Relaxed surfaces of Cu3O10Sr2La2BiRb (P-1)

Miller indices refer to the conventional cell with roughly a = 5.5 Å, b = 5.5 Å, c = 19.5 Å, alpha = 96.9°, beta = 88.7°, gamma = 90.0°. A slab's termination, or an adsorbate's site, needn't be the most stable one. Unless it was free, the lattice is the bulk crystal's, which may come from another functional.

A (1-23) slab (10 Bi, 30 Cu, 20 La, 100 O, 10 Rb and 20 Sr atoms, net moment 0.4 μB), relaxed in r2SCAN with the first 73 atoms held:
190
Lattice="12.2768 0 0 -3.1772 19.7387 0 0 0 28.6941" pbc="T T F"
O 7.993 1.832 12.219
O 1.828 1.979 12.283
Rb 7.711 9.478 12.285
Cu -0.739 14.539 12.285
Sr -0.011 0.097 12.403
O 9.571 4.399 12.376
O 1.108 18.034 12.568
O 7.246 18.019 12.565
Bi 10.11 6.42 12.704
O 2.099 10.107 12.704
Sr 5.4 16.206 12.72
O 9.718 14.23 12.832
Cu 6.116 1.85 12.871
La 1.756 12.511 12.897
O 3.57 14.326 12.876
O 7.474 12.046 13.046
O 10.458 10.029 13.134
O 3.525 5.96 13.183
Cu -0.736 17.864 13.158
O 6.509 3.943 13.271
O 10.413 1.663 13.441
La -0.05 3.478 13.42
Cu 7.867 14.139 13.446
O 4.265 1.759 13.485
O -0.392 5.882 13.613
Bi 3.873 9.569 13.613
Sr 5.406 19.521 13.596
O -2.579 17.693 13.749
O 3.56 17.708 13.752
O 4.412 11.589 13.941
Sr 1.717 15.892 13.914
Cu 2.445 1.45 14.032
Rb 6.272 6.51 14.032
O -0.122 14.01 14.034
O 5.99 14.157 14.098
La -1.871 12.153 14.273
Cu 7.856 17.551 14.347
La 8.484 3.211 14.421
O 0.622 1.207 14.596
O 6.734 1.354 14.661
Rb 0.341 8.853 14.662
Cu 4.167 13.914 14.662
O 2.2 3.774 14.753
Sr 1.718 19.21 14.78
O -0.125 17.394 14.942
O 6.014 17.409 14.945
Bi 2.739 5.795 15.082
O 7.005 9.482 15.081
Sr -1.97 15.581 15.098
Cu 11.022 1.225 15.248
O 2.347 13.605 15.209
La 6.663 11.886 15.274
O 8.476 13.701 15.253
O 0.103 11.421 15.423
O 3.087 9.404 15.511
Cu 4.171 17.239 15.536
O 11.415 3.318 15.648
O 8.431 5.335 15.56
O 3.042 1.038 15.818
La 4.856 2.853 15.797
Cu 0.497 13.514 15.823
O 9.171 1.134 15.862
O 4.514 5.257 15.99
Bi 8.779 8.944 15.99
Sr -1.965 18.896 15.974
O 2.327 17.068 16.126
O 8.466 17.083 16.129
O 9.318 10.964 16.318
Sr 6.623 15.267 16.291
Cu 7.351 0.825 16.409
Rb 11.178 5.885 16.409
O 4.784 13.385 16.411
O -1.381 13.532 16.475
O 9.723 4.728 8.159
O 4.542 11.244 8.16
O 5.704 15.291 8.227
Cu 8.293 3.647 8.395
O -0.644 18.681 8.444
La 4.42 13.501 8.619
Rb 8.574 7.325 8.7
Sr 10.797 0.83 8.806
O 6.62 2.966 8.785
Cu 1.064 19.027 8.758
O 5.826 8.112 8.968
Bi 6.213 10.47 9.107
Sr 4.311 17.132 9.099
O 5.859 19.113 9.094
Cu 4.833 2.921 9.343
O 2.262 15.197 9.25
O 8.331 15.139 9.421
Cu -2.026 18.775 9.561
La 0.67 13.517 9.715
O 6.511 12.658 9.764
O 3.053 2.607 9.87
O 9.209 2.618 9.859
Rb 2.853 9.95 9.865
Cu 6.575 15.106 9.888
Sr 7.272 0.832 9.976
La 10.985 4.455 9.971
O 2.401 18.693 9.961
O 8.474 18.835 10.166
O 9.577 10.953 10.286
Cu 1.248 2.674 10.405
O 4.936 5.066 10.448
O -1.181 14.81 10.425
Sr 0.45 16.831 10.364
O 2.601 12.617 10.525
La 8.874 13.254 10.566
O 4.806 14.951 10.58
Bi 5.299 7.16 10.703
O 11.645 2.206 10.818
O 10.832 6.642 10.784
Cu 6.587 18.533 10.758
O 5.338 10.384 11.012
O 5.437 2.278 11.13
La 7.166 4.162 11.108
O 1.019 4.422 11.132
Cu 2.967 14.855 11.093
O 7.244 6.613 11.249
Bi -1.06 10.189 11.221
Sr 3.611 0.528 11.289
Sr 9.046 16.57 11.349
O -1.297 18.333 11.361
O 4.755 18.272 11.352
Cu 9.809 2.035 11.603
Rb 1.333 7.022 11.612
O -0.265 12.126 11.575
O 7.227 14.74 11.682
O 1.113 14.768 11.716
Cu 2.945 18.178 11.933
La 3.543 3.869 12.023
La 5.488 12.697 11.956
La 3.041 11.575 16.62
La 1.13 2.672 16.743
Cu 0.474 16.93 16.74
O 5.504 0.583 16.983
O 11.663 0.627 17.017
O 6.879 3.24 17.106
Rb 5.261 8.363 17.087
Cu 9.088 13.33 17.095
O -1.363 16.836 17.31
O 4.775 16.794 17.279
O -0.605 8.764 17.448
Sr 6.649 18.532 17.358
Bi 7.669 5.172 17.472
O 5.671 10.935 17.549
Cu 3.653 0.5 17.601
La -0.575 11.223 17.574
O 1.168 13.08 17.565
O 1.286 4.988 17.684
Sr 2.966 14.907 17.758
O 8.073 8.715 17.913
O 7.259 13.164 17.897
Cu 9.129 16.562 17.932
Bi 1.327 8.233 18.039
O 1.801 0.427 18.097
La 10.007 2.113 18.123
O 4.006 2.73 18.16
O 7.824 0.577 18.264
O 1.671 10.341 18.315
Cu 5.373 12.658 18.273
O 9.315 4.412 18.403
O 7.284 16.265 18.536
O 1.01 16.478 18.492
Sr 2.889 18.066 18.509
La 7.921 10.908 18.723
Sr -0.599 14.547 18.714
Cu 0.046 0.261 18.793
Rb 3.783 5.395 18.827
O 3.563 12.617 18.811
O 9.717 12.715 18.829
O 0.102 2.714 18.925
La 5.959 1.789 18.964
Cu 5.485 16.267 19.032
O 10.585 0.23 19.283
Cu 1.786 12.199 19.345
O 4.318 0.16 19.466
Sr -0.853 17.936 19.546
Bi 0.411 4.875 19.589
O -2.384 15.967 19.6
O 0.771 7.26 19.745
O 3.894 16.188 19.718
O 0.01 12.361 19.927
Sr 8.127 14.534 19.894
Rb 10.306 8.022 19.986
La 2.229 1.842 20.067
Cu -1.663 11.684 20.3
O 0.902 0.062 20.433
O 2.09 4.097 20.524
O 9.171 10.634 20.561
